Relaxed structures: P-3m1 SrMg2As2(0001) on Fd-3m La2Zr2O7(110)

10 cells of SrMg2As2(0001) on 2 of La2Zr2O7(110), with [1-100] along [1-10]; the film is strained by +0.0% and −2.0% in the plane and +0.6% along its normal. The learned potential PET-MAD placed the film on the substrate, for up to three pairs of terminations. DFT then relaxed up to 6 Å on each side of the interface, with the rest of the substrate held and the rest of the film rigid, and the same atoms of each slab alone.

The interface (60 As, 40 La, 60 Mg, 140 O, 30 Sr and 40 Zr atoms), relaxed in r2SCAN+rVV10:
370
Lattice="7.6252 0 0 0 21.5675 0 0 0 56" pbc="T T F"
O 1.7 8.136 7.257
O 5.925 8.134 7.263
O 1.7 18.92 7.257
O 5.925 18.917 7.263
La 3.809 9.623 7.486
La 3.809 20.406 7.486
Zr 0 9.255 7.583
Zr 0 20.039 7.583
O 1.493 0.008 7.81
O 6.132 0.007 7.809
O 1.493 10.792 7.81
O 6.132 10.79 7.809
O 3.814 0.68 9.131
O 3.814 11.464 9.131
O 3.813 5.228 9.34
La 1.927 6.743 9.263
La 5.697 6.744 9.257
O 3.81 8.34 9.296
O 3.813 16.011 9.34
La 1.927 17.527 9.263
La 5.697 17.527 9.257
O 3.81 19.124 9.296
Zr 1.81 1.202 9.426
Zr 5.815 1.199 9.425
O 0 2.134 9.351
O 0 5.549 9.409
O 0.003 8.571 9.416
Zr 1.81 11.985 9.426
Zr 5.815 11.983 9.425
O 0 12.918 9.351
O 0 16.332 9.409
O 0.003 19.354 9.416
O 2.254 2.711 10.802
O 5.368 2.712 10.798
O 2.254 13.494 10.802
O 5.368 13.496 10.798
O 1.597 10.747 10.948
O 6.027 10.748 10.95
O 1.597 21.531 10.948
O 6.027 21.532 10.95
Zr 3.811 4.118 11.109
La 7.624 4.053 11.103
La 7.624 14.837 11.103
Zr 3.811 14.902 11.109
La 3.812 9.314 11.338
Zr 0 9.361 11.329
Zr 0 20.145 11.329
La 3.812 20.098 11.338
O 2.242 5.39 11.613
O 5.381 5.387 11.618
O 1.597 8.108 11.591
O 6.028 8.105 11.586
O 2.242 16.173 11.613
O 5.381 16.171 11.618
O 1.597 18.892 11.591
O 6.028 18.889 11.586
O 3.813 0 13.148
La 1.906 1.348 13.148
La 5.719 1.348 13.148
O 0 2.696 13.148
O 3.813 3.158 13.148
O 0 5.854 13.148
Zr 1.906 6.74 13.148
Zr 5.719 6.74 13.148
O 3.813 7.626 13.148
O 0 10.322 13.148
O 3.813 10.784 13.148
La 1.906 12.132 13.148
La 5.719 12.132 13.148
O 0 13.48 13.148
O 3.813 13.942 13.148
O 0 16.638 13.148
Zr 1.906 17.524 13.148
Zr 5.719 17.524 13.148
O 3.813 18.409 13.148
O 0 21.105 13.148
O 2.233 5.392 14.728
O 5.392 5.392 14.728
O 1.579 8.088 14.728
O 6.046 8.088 14.728
O 2.233 16.176 14.728
O 5.392 16.176 14.728
O 1.579 18.872 14.728
O 6.046 18.872 14.728
La 0 4.044 15.054
Zr 3.813 4.044 15.054
Zr 0 9.436 15.054
La 3.813 9.436 15.054
La 0 14.828 15.054
Zr 3.813 14.828 15.054
Zr 0 20.22 15.054
La 3.813 20.22 15.054
O 1.579 0 15.381
O 6.046 0 15.381
O 2.233 2.696 15.381
O 5.392 2.696 15.381
O 1.579 10.784 15.381
O 6.046 10.784 15.381
O 2.233 13.48 15.381
O 5.392 13.48 15.381
O 3.813 0.462 16.961
Zr 1.906 1.348 16.961
Zr 5.719 1.348 16.961
O 0 2.234 16.961
O 3.813 4.93 16.961
O 0 5.392 16.961
La 1.906 6.74 16.961
La 5.719 6.74 16.961
O 3.813 8.088 16.961
O 0 8.55 16.961
O 3.813 11.246 16.961
Zr 1.906 12.132 16.961
Zr 5.719 12.132 16.961
O 0 13.018 16.961
O 3.813 15.713 16.961
O 0 16.176 16.961
La 1.906 17.524 16.961
La 5.719 17.524 16.961
O 3.813 18.872 16.961
O 0 19.334 16.961
O 1.579 0 18.54
O 6.046 0 18.54
O 2.233 2.696 18.54
O 5.392 2.696 18.54
O 1.579 10.784 18.54
O 6.046 10.784 18.54
O 2.233 13.48 18.54
O 5.392 13.48 18.54
La 0 4.044 18.867
Zr 3.813 4.044 18.867
Zr 0 9.436 18.867
La 3.813 9.436 18.867
La 0 14.828 18.867
Zr 3.813 14.828 18.867
Zr 0 20.22 18.867
La 3.813 20.22 18.867
O 2.233 5.392 19.194
O 5.392 5.392 19.194
O 1.579 8.088 19.194
O 6.046 8.088 19.194
O 2.233 16.176 19.194
O 5.392 16.176 19.194
O 1.579 18.872 19.194
O 6.046 18.872 19.194
O 3.813 0 20.773
La 1.906 1.348 20.773
La 5.719 1.348 20.773
O 0 2.696 20.773
O 3.813 3.158 20.773
O 0 5.854 20.773
Zr 1.906 6.74 20.773
Zr 5.719 6.74 20.773
O 3.813 7.626 20.773
O 0 10.322 20.773
O 3.813 10.784 20.773
La 1.906 12.132 20.773
La 5.719 12.132 20.773
O 0 13.48 20.773
O 3.813 13.942 20.773
O 0 16.638 20.773
Zr 1.906 17.524 20.773
Zr 5.719 17.524 20.773
O 3.813 18.409 20.773
O 0 21.105 20.773
O 2.261 5.406 22.31
O 5.375 5.378 22.307
O 1.581 8.122 22.311
O 6.043 8.093 22.345
O 2.243 16.154 22.3
O 5.39 16.18 22.318
O 6.047 18.902 22.324
O 1.588 18.873 22.369
La 3.821 9.294 22.575
La 3.812 20.086 22.593
Zr 0.01 20.165 22.642
Zr 7.615 9.365 22.655
Zr 3.811 4.097 22.791
La 7.59 4.068 22.776
La 0.012 14.857 22.799
Zr 3.824 14.9 22.809
O 1.643 21.556 22.935
O 2.167 2.751 22.998
O 5.99 10.758 22.967
O 5.377 2.679 23.106
O 1.603 10.747 23.095
O 5.42 13.517 23.072
O 6.01 21.532 23.089
O 2.264 13.473 23.159
Zr 1.787 1.301 24.423
O 7.597 5.517 24.495
O 0.022 8.542 24.547
Zr 5.831 12.03 24.481
O 0.034 16.336 24.503
Zr 5.782 1.265 24.56
O 7.586 2.19 24.637
O 3.835 5.136 24.569
La 1.94 6.688 24.557
O 3.844 8.249 24.565
Zr 1.82 12.043 24.562
O 0.018 12.955 24.631
O 3.797 16.007 24.553
La 5.707 17.528 24.613
O 7.6 19.414 24.553
La 5.686 6.696 24.667
La 1.944 17.529 24.668
O 3.805 19.126 24.654
O 3.767 0.965 24.881
O 3.833 11.635 24.904
O 1.392 21.538 25.875
O 6.247 10.719 25.961
O 1.573 10.78 26.345
O 5.972 21.554 26.316
La 3.952 9.699 26.397
Zr 0.066 9.201 26.456
Zr 7.56 20.06 26.452
La 3.533 20.598 26.462
O 1.676 7.82 26.598
O 5.905 8.186 26.746
O 6.174 18.562 26.7
O 1.698 19.004 26.761
Mg 1.709 6.824 28.332
Mg 5.767 0.34 28.385
Mg 1.65 11.175 28.397
Mg 5.716 17.614 28.396
Mg 1.627 2.266 28.544
Mg 5.482 4.463 28.608
Mg 5.519 13.095 28.617
Mg 5.66 8.413 28.719
Mg 1.705 15.266 28.722
Mg 1.844 19.104 28.741
As 4.197 2.265 29.062
As 0.416 4.504 29.114
As 4.282 15.33 29.081
As 4.23 10.862 29.212
As 0.547 21.51 29.178
As 0.387 13.149 29.344
As 4.323 19.664 29.346
As 4.144 6.529 29.391
As 0.45 8.928 29.368
As 0.415 17.279 29.625
Sr 2.999 0.122 31.244
Sr 2.912 4.429 31.244
Sr 6.776 2.274 31.25
Sr 6.814 6.566 31.311
Sr 2.965 8.765 31.268
Sr 6.773 10.947 31.294
Sr 2.954 13.072 31.269
Sr 6.723 15.215 31.326
Sr 3.05 17.355 31.344
Sr 6.797 19.541 31.309
As 5.513 0.138 33.229
As 1.689 2.278 33.206
As 5.504 4.426 33.214
As 1.697 6.592 33.235
As 5.511 8.749 33.227
As 1.697 10.91 33.234
As 5.494 13.06 33.24
As 1.702 15.212 33.247
As 1.709 19.543 33.243
As 5.514 17.382 33.267
Mg 0.411 0.124 34.05
Mg 4.224 2.28 34.05
Mg 0.411 4.437 34.05
Mg 4.224 6.594 34.05
Mg 0.411 8.751 34.05
Mg 4.224 10.907 34.05
Mg 0.411 13.064 34.05
Mg 4.224 15.221 34.05
Mg 0.411 17.378 34.05
Mg 4.224 19.534 34.05
Mg 5.512 0.123 35.951
Mg 1.7 2.28 35.951
Mg 5.512 4.436 35.951
Mg 1.7 6.593 35.951
Mg 5.512 8.75 35.951
Mg 1.7 10.907 35.951
Mg 5.512 13.063 35.951
Mg 1.7 15.22 35.951
Mg 5.512 17.377 35.951
Mg 1.7 19.534 35.951
As 0.418 0.123 36.766
As 4.231 2.28 36.766
As 0.418 4.437 36.766
As 4.231 6.594 36.766
As 0.418 8.751 36.766
As 4.231 10.907 36.766
As 0.418 13.064 36.766
As 4.231 15.221 36.766
As 0.418 17.377 36.766
As 4.231 19.534 36.766
Sr 2.962 0.123 38.719
Sr 6.775 2.28 38.719
Sr 2.962 4.437 38.719
Sr 6.775 6.594 38.719
Sr 2.962 8.751 38.719
Sr 6.775 10.907 38.719
Sr 2.962 13.064 38.719
Sr 6.775 15.221 38.719
Sr 2.962 17.378 38.719
Sr 6.775 19.534 38.719
As 5.507 0.124 40.672
As 1.695 2.281 40.672
As 5.507 4.438 40.672
As 1.695 6.595 40.672
As 5.507 8.752 40.672
As 1.695 10.908 40.672
As 5.507 13.065 40.672
As 1.695 15.222 40.672
As 5.507 17.378 40.672
As 1.695 19.535 40.672
Mg 0.411 0.124 41.485
Mg 4.224 2.28 41.485
Mg 0.411 4.437 41.485
Mg 4.224 6.594 41.485
Mg 0.411 8.751 41.485
Mg 4.224 10.907 41.485
Mg 0.411 13.064 41.485
Mg 4.224 15.221 41.485
Mg 0.411 17.378 41.485
Mg 4.224 19.534 41.485
Mg 5.512 0.123 43.385
Mg 1.7 2.28 43.385
Mg 5.512 4.436 43.385
Mg 1.7 6.593 43.385
Mg 5.512 8.75 43.385
Mg 1.7 10.907 43.385
Mg 5.512 13.063 43.385
Mg 1.7 15.22 43.385
Mg 5.512 17.377 43.385
Mg 1.7 19.534 43.385
As 0.418 0.123 44.2
As 4.231 2.28 44.2
As 0.418 4.437 44.2
As 4.231 6.594 44.2
As 0.418 8.751 44.2
As 4.231 10.907 44.2
As 0.418 13.064 44.2
As 4.231 15.221 44.2
As 0.418 17.377 44.2
As 4.231 19.534 44.2
Sr 2.958 0.126 46.133
Sr 6.771 2.283 46.133
Sr 2.958 4.439 46.133
Sr 6.771 6.596 46.133
Sr 2.958 8.753 46.133
Sr 6.771 10.91 46.133
Sr 2.958 13.066 46.133
Sr 6.771 15.223 46.133
Sr 2.958 17.38 46.133
Sr 6.771 19.537 46.133
As 5.5 0.124 48.153
As 1.687 2.28 48.153
As 5.5 4.437 48.153
As 1.687 6.594 48.153
As 5.5 8.751 48.153
As 1.687 10.907 48.153
As 5.5 13.064 48.153
As 1.687 15.221 48.153
As 5.5 17.378 48.153
As 1.687 19.534 48.153
Mg 0.401 0.124 48.763
Mg 4.214 2.281 48.763
Mg 0.401 4.438 48.763
Mg 4.214 6.594 48.763
Mg 0.401 8.751 48.763
Mg 4.214 10.908 48.763
Mg 0.401 13.065 48.763
Mg 4.214 15.221 48.763
Mg 0.401 17.378 48.763
Mg 4.214 19.535 48.763

The strained slab of P-3m1 SrMg2As2(0001) alone (60 As, 60 Mg and 30 Sr atoms), relaxed in r2SCAN+rVV10:
150
Lattice="7.6252 0 0 0 21.5675 0 0 0 33.6" pbc="T T F"
Mg 5.518 0.128 6.756
Mg 1.706 2.283 6.757
Mg 5.518 4.439 6.757
Mg 1.705 6.597 6.758
Mg 5.519 8.752 6.755
Mg 1.706 10.911 6.757
Mg 5.518 13.067 6.756
Mg 1.705 15.224 6.757
Mg 5.517 17.381 6.758
Mg 1.705 19.537 6.756
As 0.42 0.123 7.369
As 4.234 2.281 7.369
As 0.421 4.438 7.369
As 4.234 6.594 7.369
As 0.421 8.752 7.369
As 4.233 10.908 7.369
As 0.421 13.065 7.369
As 4.234 15.221 7.369
As 0.421 17.378 7.371
As 4.233 19.536 7.369
Sr 2.969 0.124 9.384
Sr 6.783 2.28 9.385
Sr 2.97 4.437 9.384
Sr 6.783 6.594 9.385
Sr 2.969 8.751 9.384
Sr 6.782 10.908 9.384
Sr 2.97 13.065 9.385
Sr 6.783 15.222 9.384
Sr 2.97 17.378 9.385
Sr 6.782 19.535 9.385
As 5.508 0.124 11.315
As 1.695 2.281 11.316
As 5.508 4.438 11.316
As 1.695 6.595 11.315
As 5.508 8.751 11.315
As 1.695 10.908 11.315
As 5.508 13.065 11.315
As 1.695 15.222 11.315
As 5.508 17.378 11.315
As 1.695 19.535 11.315
Mg 0.411 0.125 12.132
Mg 4.224 2.282 12.132
Mg 0.411 4.439 12.132
Mg 4.224 6.596 12.132
Mg 0.411 8.752 12.132
Mg 4.224 10.909 12.132
Mg 0.411 13.066 12.132
Mg 4.224 15.223 12.132
Mg 0.411 17.379 12.132
Mg 4.224 19.536 12.132
Mg 5.512 0.125 14.033
Mg 1.699 2.281 14.033
Mg 5.512 4.438 14.033
Mg 1.699 6.595 14.033
Mg 5.512 8.752 14.033
Mg 1.699 10.908 14.033
Mg 5.512 13.065 14.033
Mg 1.699 15.222 14.033
Mg 5.512 17.379 14.033
Mg 1.699 19.535 14.033
As 0.417 0.125 14.847
As 4.23 2.282 14.847
As 0.417 4.439 14.847
As 4.23 6.596 14.847
As 0.417 8.752 14.847
As 4.23 10.909 14.847
As 0.417 13.066 14.847
As 4.23 15.223 14.847
As 0.417 17.379 14.847
As 4.23 19.536 14.847
Sr 2.962 0.125 16.801
Sr 6.775 2.282 16.801
Sr 2.962 4.439 16.801
Sr 6.775 6.596 16.801
Sr 2.962 8.752 16.801
Sr 6.775 10.909 16.801
Sr 2.962 13.066 16.801
Sr 6.775 15.223 16.801
Sr 2.962 17.379 16.801
Sr 6.775 19.536 16.801
As 5.507 0.126 18.753
As 1.694 2.283 18.753
As 5.507 4.44 18.753
As 1.694 6.597 18.753
As 5.507 8.753 18.753
As 1.694 10.91 18.753
As 5.507 13.067 18.753
As 1.694 15.223 18.753
As 5.507 17.38 18.753
As 1.694 19.537 18.753
Mg 0.411 0.125 19.566
Mg 4.224 2.282 19.566
Mg 0.411 4.439 19.566
Mg 4.224 6.596 19.566
Mg 0.411 8.752 19.566
Mg 4.224 10.909 19.566
Mg 0.411 13.066 19.566
Mg 4.224 15.223 19.566
Mg 0.411 17.379 19.566
Mg 4.224 19.536 19.566
Mg 5.512 0.125 21.467
Mg 1.699 2.281 21.467
Mg 5.512 4.438 21.467
Mg 1.699 6.595 21.467
Mg 5.512 8.752 21.467
Mg 1.699 10.908 21.467
Mg 5.512 13.065 21.467
Mg 1.699 15.222 21.467
Mg 5.512 17.379 21.467
Mg 1.699 19.535 21.467
As 0.417 0.125 22.281
As 4.23 2.282 22.281
As 0.417 4.439 22.281
As 4.23 6.596 22.281
As 0.417 8.752 22.281
As 4.23 10.909 22.281
As 0.417 13.066 22.281
As 4.23 15.223 22.281
As 0.417 17.379 22.281
As 4.23 19.536 22.281
Sr 2.958 0.128 24.215
Sr 6.77 2.284 24.215
Sr 2.958 4.441 24.215
Sr 6.77 6.598 24.215
Sr 2.958 8.755 24.215
Sr 6.77 10.912 24.215
Sr 2.958 13.068 24.215
Sr 6.77 15.225 24.215
Sr 2.958 17.382 24.215
Sr 6.77 19.538 24.215
As 5.499 0.126 26.235
As 1.687 2.282 26.235
As 5.499 4.439 26.235
As 1.687 6.596 26.235
As 5.499 8.752 26.235
As 1.687 10.909 26.235
As 5.499 13.066 26.235
As 1.687 15.223 26.235
As 5.499 17.38 26.235
As 1.687 19.536 26.235
Mg 0.401 0.126 26.845
Mg 4.213 2.283 26.845
Mg 0.401 4.439 26.845
Mg 4.213 6.596 26.845
Mg 0.401 8.753 26.845
Mg 4.213 10.909 26.845
Mg 0.401 13.066 26.845
Mg 4.213 15.223 26.845
Mg 0.401 17.38 26.845
Mg 4.213 19.537 26.845
